Relaxed surfaces of ScNbO4 (P2/c)

Miller indices refer to the conventional cell with roughly a = 4.8 Å, b = 5.7 Å, c = 5.1 Å, beta = 91.4°. A slab's termination, or an adsorbate's site, needn't be the most stable one. Unless it was free, the lattice is the bulk crystal's, which may come from another functional.

A (010) slab with H2O added as an adsorbate (2 H, 8 Nb, 33 O and 8 Sc atoms), relaxed in r2SCAN with the first 16 atoms held:
51
Lattice="4.7252 5.0918 0 -4.9174 5.0918 0 0 0 24.9751" pbc="T T F"
O -1.217 2.823 6.197
O -3.762 4.822 6.196
O 1.06 4.824 6.197
O -1.314 7.913 6.197
Sc -2.538 6.368 6.825
Sc 2.285 6.369 6.825
Nb -0.078 3.824 7.259
Nb -0.175 8.914 7.259
O 1.04 2.293 7.827
O -1.198 5.353 7.828
O 3.624 5.352 7.828
O 0.944 7.384 7.828
O -1.134 2.818 8.981
O -3.844 4.827 8.98
O 0.976 4.826 8.98
O -1.229 7.91 8.981
Nb -0.032 1.277 9.474
Nb -0.126 6.369 9.477
Sc -2.497 3.813 10.174
Sc 2.335 3.831 10.174
O 1.224 2.094 10.603
O -1.381 5.544 10.607
O 3.447 5.559 10.611
O 1.126 7.176 10.615
O -1.308 3.034 11.873
O -3.663 4.603 11.885
O 1.193 4.653 11.873
O -1.433 8.08 11.864
Sc -2.553 6.346 12.256
Sc 2.309 6.385 12.314
Nb -0.088 3.904 13.017
Nb -0.198 8.864 13.032
O 1.029 2.265 13.461
O -1.171 5.422 13.481
O 3.655 5.364 13.474
O 0.93 7.334 13.513
O -1.131 2.862 14.607
O -3.811 4.808 14.647
O 0.97 4.8 14.72
O -1.206 7.937 14.725
Nb 0.079 1.341 15.028
Nb -0.1 6.373 15.267
Sc -2.467 3.812 15.686
Sc 2.321 3.774 15.894
O 3.507 5.586 16.238
O 1.1 2.138 16.261
O -1.274 5.368 16.294
O 1.054 7.362 16.324
H 3.471 5.503 17.208
O 2.585 3.949 17.818
H 2.231 3.342 18.47

A (010) slab with H2O added as an adsorbate (2 H, 8 Nb, 33 O and 8 Sc atoms), relaxed in r2SCAN with the first 16 atoms held:
51
Lattice="4.7252 5.0918 0 -4.9174 5.0918 0 0 0 24.9751" pbc="T T F"
O -1.217 2.823 6.197
O -3.762 4.822 6.196
O 1.06 4.824 6.197
O -1.314 7.913 6.197
Sc -2.538 6.368 6.825
Sc 2.285 6.369 6.825
Nb -0.078 3.824 7.259
Nb -0.175 8.914 7.259
O 1.04 2.293 7.827
O -1.198 5.353 7.828
O 3.624 5.352 7.828
O 0.944 7.384 7.828
O -1.134 2.818 8.981
O -3.844 4.827 8.98
O 0.976 4.826 8.98
O -1.229 7.91 8.981
Nb -0.03 1.277 9.479
Nb -0.127 6.368 9.481
Sc -2.491 3.82 10.167
Sc 2.334 3.827 10.169
O 1.223 2.095 10.606
O -1.381 5.553 10.612
O 3.443 5.558 10.614
O 1.123 7.184 10.615
O 1.175 4.653 11.849
O -1.333 3.026 11.87
O -3.662 4.626 11.859
O -1.435 8.094 11.879
Sc -2.545 6.356 12.295
Sc 2.286 6.381 12.311
Nb -0.063 3.837 12.994
Nb -0.189 8.922 13.006
O 1.022 2.283 13.455
O -1.176 5.391 13.507
O 3.654 5.384 13.478
O 0.924 7.376 13.514
O -1.126 2.83 14.642
O -3.806 4.839 14.625
O 1.008 4.85 14.628
O -1.238 7.931 14.724
Nb 0.009 1.295 15.185
Nb -0.137 6.389 15.201
Sc -2.483 3.817 15.629
Sc 2.3 3.899 15.777
O 1.153 2.244 16.26
O -1.212 5.322 16.306
O 3.619 5.425 16.281
O 1.051 7.337 16.298
H 0.38 4.725 17.574
O 1.35 4.763 17.62
H 1.559 5.711 17.574

A (010) slab with NH3 added as an adsorbate (3 H, 1 N, 8 Nb, 32 O and 8 Sc atoms), relaxed in r2SCAN with the first 16 atoms held:
52
Lattice="4.7252 5.0918 0 -4.9174 5.0918 0 0 0 24.9751" pbc="T T F"
O -1.217 2.823 6.197
O -3.762 4.822 6.196
O 1.06 4.824 6.197
O -1.314 7.913 6.197
Sc -2.538 6.368 6.825
Sc 2.285 6.369 6.825
Nb -0.078 3.824 7.259
Nb -0.175 8.914 7.259
O 1.04 2.293 7.827
O -1.198 5.353 7.828
O 3.624 5.352 7.828
O 0.944 7.384 7.828
O -1.134 2.818 8.981
O -3.844 4.827 8.98
O 0.976 4.826 8.98
O -1.229 7.91 8.981
Nb -0.03 1.277 9.481
Nb -0.126 6.369 9.479
Sc -2.488 3.825 10.169
Sc 2.331 3.822 10.166
O 1.221 2.093 10.614
O -1.379 5.557 10.614
O 3.442 5.553 10.614
O 1.126 7.186 10.607
O -1.339 2.999 11.873
O 1.159 4.627 11.852
O -3.646 4.655 11.855
O -1.426 8.118 11.872
Sc -2.533 6.38 12.308
Sc 2.277 6.354 12.299
Nb -0.093 3.827 13
Nb -0.161 8.932 12.997
O 1.023 2.284 13.51
O -1.17 5.381 13.48
O 3.642 5.385 13.515
O 0.931 7.381 13.457
O 1.022 4.843 14.602
O -3.815 4.858 14.646
O -1.212 7.92 14.649
O -1.137 2.842 14.711
Nb -0.03 1.311 15.212
Nb -0.079 6.383 15.182
Sc 2.349 3.837 15.613
Sc -2.512 3.901 15.764
O 1.146 2.276 16.293
O 3.601 5.347 16.31
O -1.172 5.406 16.289
O 1.081 7.308 16.258
H -4.442 4.694 17.653
N -3.436 4.601 17.788
H -3.069 5.519 18.011
H -3.277 3.976 18.568

A (010) slab (8 Nb, 32 O and 8 Sc atoms), relaxed in r2SCAN with the first 16 atoms held:
48
Lattice="4.7252 5.0918 0 -4.9174 5.0918 0 0 0 24.9751" pbc="T T F"
O -1.217 2.823 6.197
O -3.762 4.822 6.196
O 1.06 4.824 6.197
O -1.314 7.913 6.197
Sc -2.538 6.368 6.825
Sc 2.285 6.369 6.825
Nb -0.078 3.824 7.259
Nb -0.175 8.914 7.259
O 1.04 2.293 7.827
O -1.198 5.353 7.828
O 3.624 5.352 7.828
O 0.944 7.384 7.828
O -1.134 2.818 8.981
O -3.844 4.827 8.98
O 0.976 4.826 8.98
O -1.229 7.91 8.981
Nb -0.03 1.277 9.481
Nb -0.126 6.369 9.481
Sc -2.488 3.824 10.167
Sc 2.332 3.823 10.167
O 1.22 2.093 10.614
O -1.377 5.553 10.615
O 3.443 5.553 10.613
O 1.125 7.185 10.613
O -1.331 3.007 11.861
O -3.648 4.639 11.86
O 1.171 4.64 11.859
O -1.428 8.099 11.86
Sc -2.537 6.37 12.31
Sc 2.283 6.369 12.308
Nb -0.08 3.824 12.992
Nb -0.174 8.915 12.992
O 1.024 2.284 13.495
O -1.181 5.365 13.495
O 3.64 5.364 13.492
O 0.926 7.372 13.491
O -1.152 2.805 14.645
O -3.827 4.842 14.643
O 0.993 4.841 14.645
O -1.244 7.898 14.645
Nb -0.032 1.276 15.215
Nb -0.124 6.372 15.216
Sc -2.485 3.827 15.65
Sc 2.331 3.821 15.647
O 1.106 2.275 16.278
O -1.262 5.371 16.279
O 3.556 5.365 16.276
O 1.013 7.373 16.277
